Relaxed structures: amorphous Hf50Si50 oxynitride with 50% N

A learned potential made each cell by melting and quenching, and DFT then relaxed it at 0 K.

A cell of the glass, with its volume free (Hf20N32O32Si20), relaxed in r2SCAN+rVV10:
104
Lattice="10.7977 0 0 0 10.7977 0 0 0 10.7977" pbc="T T T"
O 0.231 5.642 0.13
O 9.143 7.843 0.096
Si 4.213 5.957 0.266
N 4.739 10.097 0.326
O 10.731 0.826 0.371
O 9.133 2.819 0.463
Si 5.507 8.584 0.475
N 2.686 5.2 0.658
N 4.163 7.567 0.754
Hf 2.721 2.819 0.854
O 5.508 5.129 0.867
O 2.84 0.748 1.035
Si 10.191 1.981 1.417
Si 1.216 5.956 1.48
Hf 2.642 8.655 1.607
Si 4.308 0.176 1.745
N 0.912 7.638 1.657
O 6.576 8.512 1.679
N 5.717 1.118 1.832
O 9.325 9.59 1.791
O 0.732 2.78 1.941
Hf 8.358 7.727 1.92
Si 6.012 5.069 2.404
O 7.367 5.95 2.605
O 9.607 1.158 2.691
N 3.659 2.744 2.683
O 6.416 3.528 2.698
Si 5.332 2.359 2.914
N 1.252 5.365 3.125
N 3.586 10.21 3.127
O 9.373 3.993 3.244
Si 9.674 10.395 3.191
O 4.77 5.502 3.288
O 9.577 6.98 3.329
N 2.826 7.607 3.48
O 0.252 9.641 3.666
Hf 0.337 3.627 3.903
Hf 0.639 7.663 3.959
Hf 2.883 1.429 4.111
Si 3.766 8.819 4.224
O 8.461 10.028 4.211
Hf 3.075 5.556 4.29
O 5.185 1.737 4.441
Hf 8.5 5.38 4.391
O 5.316 8.37 4.494
N 0.957 1.64 4.572
O 2.584 3.609 5.102
O 6.959 4.37 5.203
N 7.583 7.139 5.386
N 10.185 4.652 5.74
Si 5.941 7.409 5.671
N 3.016 8.937 5.726
Si 8.321 10.682 5.745
N 9.226 1.247 5.86
N 4.822 5.997 5.927
N 10.342 7.4 5.892
Si 0.057 1.208 5.956
N 1.985 6.273 5.996
N 3.229 0.822 6.193
Si 5.788 4.568 6.298
N 6.751 10.727 6.341
Hf 5.259 1.214 6.373
Si 0.363 6.024 6.437
Si 8.756 7.711 6.48
Si 2.389 10.165 6.686
N 0.684 10.494 6.696
Hf 2.55 2.734 6.924
N 4.917 3.171 6.9
N 8.822 9.427 6.935
N 0.479 2.542 7.131
Hf 3.44 7.366 7.122
Si 10.181 3.865 7.321
N 5.632 8.03 7.291
Si 10.337 9.699 7.723
O 6.553 4.802 7.768
N 8.359 7.126 8.045
N 0.132 5.343 8.062
N 2.833 9.394 8.179
Hf 6.776 9.74 8.158
O 2.959 4.037 8.344
O 5.174 0.319 8.533
N 9.32 3.169 8.627
Hf 6.429 6.638 8.643
O 2.035 1.287 8.67
N 0.055 8.408 8.794
O 2.305 7.012 8.933
Hf 5.01 3.77 8.961
O 10.065 10.743 9.002
Hf 0.116 1.822 9.178
Si 1.729 8.544 9.159
N 4.651 5.752 9.415
Hf 9.653 6.526 9.437
Hf 1.724 5.055 9.512
Hf 3.306 0.167 9.689
O 7.464 10.704 9.805
O 6.855 2.957 9.899
O 6.284 8.247 9.879
Si 8.386 3.596 9.972
O 8.211 5.215 10.125
N 4.231 2.264 10.227
O 1.188 3.195 10.205
Hf 6.119 1.135 10.551
N 1.758 9.489 10.574
Hf 10.45 9.567 10.775

A cell of the glass, with its volume free (Hf20N32O32Si20), relaxed in r2SCAN+rVV10:
104
Lattice="10.7925 0 0 0 10.7925 0 0 0 10.7925" pbc="T T T"
N 5.66 9.856 0.066
Si 3.579 2.908 0.389
Hf 6.94 5.87 0.428
O 7.538 8.015 0.422
N 10.332 7.71 0.512
Hf 3.798 10.741 0.531
N 0.392 10.283 0.728
O 9.77 2.357 0.833
O 5.4 7.295 1.059
Si 6.218 8.745 1.195
O 4.016 4.162 1.311
N 3.002 1.697 1.436
O 6.911 2.053 1.491
N 1.759 6.32 1.527
Si 10.456 8.987 1.606
Hf 3.537 7.327 1.926
Hf 10.092 0.886 2.099
N 3.334 9.414 2.087
O 6.369 4.872 2.2
N 9.089 9.775 2.183
O 8.159 6.547 2.583
N 6.455 9.073 2.82
Si 2.456 1.823 3.025
Si 7.509 2.385 2.999
Si 1.047 6.651 3.032
O 8.376 3.813 3.145
N 0.05 8.113 3.091
O 0.929 1.31 3.164
Hf 4.591 4.348 3.247
Si 7.582 5.212 3.295
O 4.421 6.243 3.358
Hf 8.432 8.379 3.531
N 8.658 1.302 3.559
O 2.618 3.32 3.744
Si 3.158 9.918 3.68
O 2.351 7.405 3.77
N 3.602 0.793 3.933
N 6.022 2.627 3.908
N 0.404 5.543 4.115
Si 5.838 9.263 4.357
O 1.703 9.894 4.483
Si 5.077 1.394 4.606
Si 0.396 8.94 4.587
O 7 5.29 4.826
N 4.184 9.04 4.792
O 9.711 9.644 4.922
O 8.98 6.928 5.07
N 5.99 0.004 5.154
O 6.923 8.341 5.16
Hf 1.286 4 5.318
O 4.614 4.271 5.356
Si 10.493 6.42 5.417
Hf 9.378 1.074 5.455
Hf 3.026 7.496 5.74
N 0.027 2.465 5.776
O 2.651 5.543 5.89
N 0.623 7.853 5.905
Hf 6.481 3.556 6.024
O 4.7 1.905 6.12
N 7.683 1.889 6.412
Hf 7.151 6.853 6.544
O 10.63 5.263 6.559
Hf 4.053 10.443 6.59
Si 6.839 0.438 6.661
Si 4.083 5.038 6.749
N 4.936 6.567 6.695
O 10.69 0.078 6.829
O 8.032 10.156 7.095
O 2.624 0.835 7.315
N 2.157 3.43 7.285
Hf 9.946 9.051 7.342
N 7.517 4.895 7.473
O 9.003 7.227 7.518
N 3.265 8.743 7.505
Hf 0.746 1.8 7.56
N 5.167 3.814 7.759
N 5.607 0.2 7.877
Hf 3.962 2.181 8.281
Hf 9.445 5.269 8.264
O 3.266 5.564 8.286
O 6.426 8.118 8.25
O 10.099 3.295 8.476
Si 2.133 4.404 8.693
Hf 4.614 7.197 8.729
Si 6.406 4.491 8.78
N 0.729 8.994 8.883
Si 2.435 9.082 8.982
O 0.855 5.35 9.195
Hf 6.907 9.879 9.196
O 10.484 0.819 9.283
N 9.048 9.285 9.463
O 2.884 10.538 9.615
N 5.717 5.759 9.658
Hf 9.12 2.273 9.848
N 2.703 3.23 9.757
O 7.485 1.015 9.942
Si 10.62 10.067 9.931
N 7.233 3.571 10.026
N 8.685 6.124 9.982
N 2.996 7.849 10.095
N 4.836 1.944 10.362
Si 8.956 7.762 10.355
Hf 1.191 6.888 10.475
Si 6.481 2.156 10.714

A cell of the glass, with its volume free (Hf20N32O32Si20), relaxed in r2SCAN+rVV10:
104
Lattice="10.794 0 0 0 10.794 0 0 0 10.794" pbc="T T T"
O 5.007 10.423 0.335
O 2.68 9.193 0.387
O 7.343 3.705 0.522
Si 6.165 4.872 0.55
N 2.484 6.588 0.545
Hf 6.439 8.232 0.73
Si 3.583 7.842 0.772
Si 6.233 0.481 0.94
O 8.686 7.916 1.027
Hf 0.923 2.479 1.136
Hf 9.354 9.966 1.118
O 3.572 2.251 1.208
O 9.56 5.527 1.219
O 7.288 10.066 1.344
N 1.345 0.412 1.382
O 9.11 1.114 1.629
Hf 0.834 5.899 1.553
Hf 8.875 3.388 1.902
N 4.684 8.077 2.015
O 5.869 5.133 2.123
N 1.645 4.237 2.237
N 5.788 1.264 2.426
Si 4.245 1.998 2.673
O 10.025 9.81 2.941
Si 2.008 10.713 2.861
N 10.666 2.699 3.028
Hf 8.781 6.663 2.998
O 0.052 7.213 2.979
O 2.043 9.135 3.221
O 4.209 3.473 3.355
N 8.637 4.76 3.367
N 6.96 7.522 3.42
N 3.222 0.931 3.538
Si 5.245 7.68 3.536
Si 5.144 4.799 3.551
Hf 9.729 1.029 3.695
N 7.971 2.405 3.665
Si 1.034 3.731 3.75
Si 6.731 1.257 3.894
O 4.419 6.234 3.985
O 7.738 10.7 4.084
O 0.991 0.341 4.269
Hf 0.404 8.672 4.288
Si 7.846 3.904 4.565
O 0.61 5.081 4.552
N 6.209 4.388 4.751
O 1.825 2.818 4.885
Si 2.316 1.274 5.001
N 5.059 8.555 5.021
O 8.931 6.609 5.175
N 5.81 1.373 5.315
O 9.289 9.043 5.364
Hf 7.37 7.91 5.525
Si 8.405 10.442 5.623
N 9.439 0.944 5.811
N 1.226 7.543 5.888
Si 1.062 5.779 5.956
O 2.668 5.427 6.091
N 8.145 3.772 6.243
Hf 3.735 7.412 6.21
Hf 4.953 10.418 6.288
N 2.869 0.561 6.434
Hf 5.978 3.141 6.383
N 7.181 9.808 6.587
O 4.116 3.443 7.005
Hf 8.883 5.456 6.993
N 0.14 5.204 7.218
O 7.288 6.826 7.196
Si 10.16 0.962 7.387
Si 3.527 4.876 7.439
N 4.715 6.068 7.391
N 0.369 10.288 7.411
N 4.393 8.767 7.597
Hf 0.351 8.288 7.727
Si 1.72 0.589 7.788
N 0.694 2.036 7.826
N 5.396 0.358 8.251
O 6.525 2.948 8.419
N 8.926 1.007 8.563
O 9.578 7.407 8.554
Hf 7.357 10.423 8.579
Hf 5.819 7.238 8.689
N 2.486 5.01 8.758
O 1.854 7.708 8.848
Hf 0.58 3.911 8.86
O 8.91 4.675 8.985
Si 5.645 1.764 9.157
N 2.276 0.048 9.325
Hf 4.086 9.773 9.414
O 4.17 2.254 9.505
Hf 8.377 2.687 9.623
N 7.13 8.75 9.582
Si 1.987 6.32 9.715
O 0.433 5.795 10.18
Hf 8.934 6.459 10.229
N 4.641 7.86 10.243
N 6.816 1.303 10.343
O 2.012 3.276 10.402
N 6.828 6.202 10.514
O 0.013 9.589 10.535
N 10.15 2.991 10.742
Si 3.614 3.195 10.662
Si 1.505 10.247 10.734
O 4.706 4.384 10.78

A cell of the glass, with its volume free (Hf20N32O32Si20), relaxed in r2SCAN+rVV10:
104
Lattice="10.7063 0 0 0 10.7063 0 0 0 10.7063" pbc="T T T"
O 8.243 6.938 0.116
O 9.947 2.084 0.572
O 1.704 5.938 0.625
O 4.154 7.758 0.566
Hf 8.201 3.226 0.746
Hf 10.221 5.886 0.666
Si 4.128 9.425 0.877
Si 0.618 2.899 1.026
Si 5.949 0.873 1.108
Hf 3.629 5.79 1.316
N 8.349 9.379 1.296
N 4.567 1.84 1.436
N 1.749 1.824 1.583
N 0.177 10.234 1.615
O 2.811 9.841 1.687
N 5.599 9.966 1.711
N 7.278 1.637 1.809
Hf 6.857 6.162 1.751
N 8.446 4.936 1.903
O 10.294 7.469 1.852
O 0.141 4.126 2.022
Si 1.635 0.183 2.148
N 5.328 4.742 2.15
Si 9.865 9.001 2.198
Si 7.044 9.411 2.532
O 2.817 4.303 2.677
Hf 3.295 2.355 2.832
N 7.02 7.777 3.09
O 3.391 6.895 3.203
Si 7.379 1.723 3.474
O 2.323 0.689 3.654
Si 5.68 4.299 3.741
Hf 9.559 4.647 3.68
N 9.637 8.971 3.885
N 7.395 10.583 3.945
N 8.659 2.76 3.975
N 5.912 2.616 4.125
O 6.921 5.326 4.092
O 0.721 5.98 4.233
Hf 2.588 5.289 4.443
Si 3.274 7.944 4.483
Si 7.364 6.917 4.565
N 1.838 8.816 4.628
O 4.41 9.115 4.628
O 4.598 4.748 4.896
Si 8.827 10.027 4.915
N 8.925 6.329 5.05
Hf 0.119 7.763 5.045
O 1.974 3.585 5.253
O 9.87 0.442 5.412
O 4.886 0.605 5.428
Hf 2.937 10.453 5.473
O 10.277 4.064 5.589
Si 5.697 2.002 5.742
N 6.245 7.468 5.706
Hf 9.238 2.237 5.906
N 3.309 6.852 5.88
Hf 6.113 9.585 5.94
O 7.218 1.486 6.216
N 8.168 9.294 6.329
Si 1.043 3.693 6.614
Hf 5.295 5.968 6.558
O 2.707 1.283 6.86
Hf 9.056 5.329 6.926
O 0.327 2.3 7.089
N 5.114 2.832 7.073
N 10.554 8.085 7.15
N 3.125 9.412 7.245
O 6.91 5.17 7.382
Si 3.283 7.733 7.441
Si 3.545 2.502 7.635
N 8.575 3.329 7.575
O 2.498 3.843 7.645
Si 8.942 8.484 7.656
O 0.322 4.777 7.752
O 5.958 10.432 7.808
O 8.364 6.951 8.02
N 4.727 7.132 8.235
Hf 7.043 1.983 8.409
N 2.125 7.059 8.418
Si 0.694 7.896 8.657
Hf 2.52 0.074 8.771
Hf 10.151 2.833 8.96
O 8.812 1.292 9.198
N 3.578 1.885 9.186
Hf 1.85 5.27 9.333
N 9.003 9.194 9.257
O 0.755 1.091 9.352
Hf 7.386 5.39 9.371
O 0.99 9.336 9.435
Si 5.632 10.174 9.389
O 0.019 6.724 9.609
N 6.682 3.453 9.917
Si 5.222 7.428 9.856
N 6.382 8.698 9.918
N 9.161 4.474 10.026
N 4.03 9.928 9.957
N 6.2 0.891 10.113
O 0.949 3.632 10.288
O 3.573 4.636 10.278
Hf 10.162 10.643 10.28
Hf 4.703 2.96 10.438
Si 7.999 8.558 10.473
N 5.842 6.063 10.61

A cell of the glass, with its volume free (Hf20N32O32Si20), relaxed in r2SCAN+rVV10:
104
Lattice="10.9321 0 0 0 10.9321 0 0 0 10.9321" pbc="T T T"
O 9.023 2.497 0.176
Si 10.415 3.44 0.162
N 6.262 8.501 0.446
Hf 2.66 6.718 0.497
O 6.135 2.367 0.704
Si 6.222 4.144 0.838
O 0.52 0.166 1
Hf 10.854 9.19 0.993
Si 7.48 9.641 0.987
Hf 4.705 0.722 1.148
O 1.022 7.603 1.528
O 10.672 4.114 1.639
N 8.852 8.917 1.661
N 4.898 4.413 1.806
Hf 7.859 2.239 1.918
N 7.59 4.373 1.975
N 6.423 10.58 1.975
O 3.606 2.025 2.32
N 2.259 5.351 2.284
N 3.557 7.514 2.34
Hf 5.257 8.506 2.341
O 3.79 10.23 2.381
Si 0.902 4.518 2.732
Si 4.777 3.045 2.786
N 8.814 1.095 3.217
N 6.163 2.068 3.34
Si 7.455 5.492 3.303
Si 9.179 8.507 3.26
Hf 4.075 5.686 3.353
N 6.122 6.652 3.354
O 10.795 8.686 3.362
Hf 1.706 7.485 3.467
O 1.57 0.487 3.722
O 1.015 3.176 3.699
O 0.273 5.737 3.743
N 8.712 6.77 3.77
Si 2.994 10.544 3.777
Hf 6.971 0.098 3.942
Hf 10.526 1.546 4.224
N 4.307 3.712 4.316
O 5.608 9.21 4.265
N 8.219 9.339 4.398
O 3.866 0.641 4.731
Hf 2.641 2.255 4.748
Si 10.039 6.276 4.73
N 2.507 9.159 4.669
N 7.424 4.562 4.847
Hf 6.919 7.833 4.952
N 3.048 6.476 5.103
Hf 6.039 3.063 5.162
O 10.215 10.79 5.231
O 9.481 2.737 5.392
O 10.683 7.495 5.589
Si 8.711 4.04 5.913
O 9.773 5.24 5.904
Hf 1.177 10.295 5.946
N 7.126 0.546 6.053
N 1.147 1.439 6.068
Hf 3.62 8.278 6.383
Hf 8.781 10.227 6.408
N 3.009 3.215 6.544
O 5.726 8.017 6.637
N 8.287 8.001 6.842
Hf 2.679 5.269 6.879
N 5.662 2.601 7.107
Si 10.001 7.757 7.114
N 10.739 9.329 7.339
Si 6.133 1.022 7.366
O 8.212 3.819 7.441
N 2.421 9.611 7.465
O 4.869 0.065 7.58
O 2.719 7.077 7.723
Hf 1.501 2.4 7.813
Si 4.234 3.159 7.76
N 1.036 4.39 7.855
Si 6.892 7.991 7.867
N 4.369 4.811 8.149
N 9.219 0.243 8.34
N 10.59 6.786 8.272
O 3.42 2.051 8.721
O 6.429 6.698 8.708
N 7.002 9.397 8.837
Si 10.639 10.372 8.806
O 6.977 1.272 8.857
Hf 1.304 8.083 8.895
Hf 3.435 10.698 8.945
Si 0.165 5.347 8.96
O 4.444 8.765 8.972
N 1.049 0.546 9.097
Hf 8.059 3.388 9.325
Si 5.346 5.59 9.338
Si 7.87 10.834 9.254
N 9.921 4.377 9.781
Si 5.648 9.16 9.948
O 1.286 6.059 10.018
N 10.66 9.172 9.968
N 6.494 4.494 10.113
O 5.114 10.7 10.337
O 4.365 6.218 10.465
O 2.394 8.519 10.49
Si 1.305 0.974 10.773
O 0.846 2.564 10.823
O 2.914 0.704 10.925
O 8.06 10.77 10.856

A cell of the glass, with its volume free (Hf20N32O32Si20), relaxed in r2SCAN+rVV10:
104
Lattice="10.8977 0 0 0 10.8977 0 0 0 10.8977" pbc="T T T"
O 7.698 2.621 0.02
N 4.503 0.555 0.121
Hf 5.056 2.547 0.132
O 7.963 0.001 0.293
Hf 2.476 0.394 0.306
O 6.901 6.272 0.26
N 0.497 3.941 0.426
Si 3.445 5.427 0.888
Si 0.096 2.383 1.129
N 5.585 9.186 1.105
Hf 10.846 6.208 1.234
O 4.211 6.857 1.174
N 4.536 4.209 1.328
N 9.049 4.857 1.293
O 1.164 1.278 1.545
Hf 7.655 8.909 1.543
O 9.913 10.036 1.534
Si 7.806 5.943 1.605
O 2.016 5.701 1.7
Hf 7.981 1.385 1.808
N 6.011 1.942 1.807
N 8.812 7.248 2.13
Si 4.801 8.049 2.134
Hf 5.231 0.182 2.191
N 9.709 2.459 2.175
O 3.222 0.153 2.471
O 7.357 10.484 2.797
Si 5.162 4.355 2.92
O 0.502 7.258 2.874
N 6.828 5.243 2.97
Si 10.504 10.259 2.998
N 3.448 8.52 3.109
Hf 8.857 3.867 3.334
N 6.114 7.909 3.258
O 1.13 9.933 3.252
O 4.005 5.455 3.515
Hf 2.409 6.769 3.489
Si 2.713 9.955 3.583
O 7.602 2.294 3.775
O 9.98 0.552 4.044
O 9.649 9.183 3.958
N 10.242 5.076 4.143
Hf 9.786 7.074 4.212
N 5.077 3.329 4.263
Si 6.554 6.524 4.259
N 5.528 0.454 4.416
Si 6.179 2.059 4.631
Hf 6.519 9.625 4.764
O 7.907 7.192 4.913
Si 9.547 10.315 5.212
N 2.757 10.272 5.311
N 2.524 6.484 5.431
Hf 3.957 4.784 5.594
N 5.677 5.956 5.59
O 9.186 3.371 5.718
O 0.054 7.749 5.724
Si 10.498 4.497 5.758
N 1.152 4.019 6.023
N 8.139 10.049 6.015
Si 1.419 0.089 6.053
O 10.888 10.261 6.134
N 6.705 2.165 6.311
N 5.296 8.904 6.253
Si 3.824 9.662 6.659
Si 8.072 3.006 6.93
N 9.808 5.737 6.853
N 1.293 1.399 6.967
N 3.587 3.156 6.999
Si 2.556 6.95 7.019
Si 1.861 3.048 7.173
Si 10.68 7.159 7.194
Hf 5.468 7.117 7.302
Hf 4.977 1.805 7.414
O 7.478 4.458 7.438
O 3.789 5.975 7.551
N 2.854 8.57 7.561
O 4.054 0.031 7.673
Si 8.473 5.646 7.903
Hf 8.078 9.267 7.949
O 1.201 6.78 7.998
N 7.495 7.029 8.121
O 10.037 8.282 8.191
N 8.928 2.425 8.318
Hf 10.811 1.286 8.62
O 6.545 10.467 8.733
N 1.136 3.169 8.759
N 9.23 10.706 8.792
O 5.833 2.258 9.133
O 9.094 5.369 9.388
N 5.431 7.758 9.378
Hf 1.67 8.624 9.384
Hf 7.689 1.118 9.452
N 0.93 10.49 9.72
Si 6.997 7.286 9.833
Hf 5.051 9.633 10.023
Si 1.825 3.696 10.189
O 2.834 5.029 10.296
N 8.118 8.476 10.342
Hf 9.331 3.729 10.405
Hf 9.863 9.577 10.397
O 10.282 1.772 10.586
O 3.084 9.267 10.575
O 2.855 2.441 10.658
O 0.298 7.739 10.756
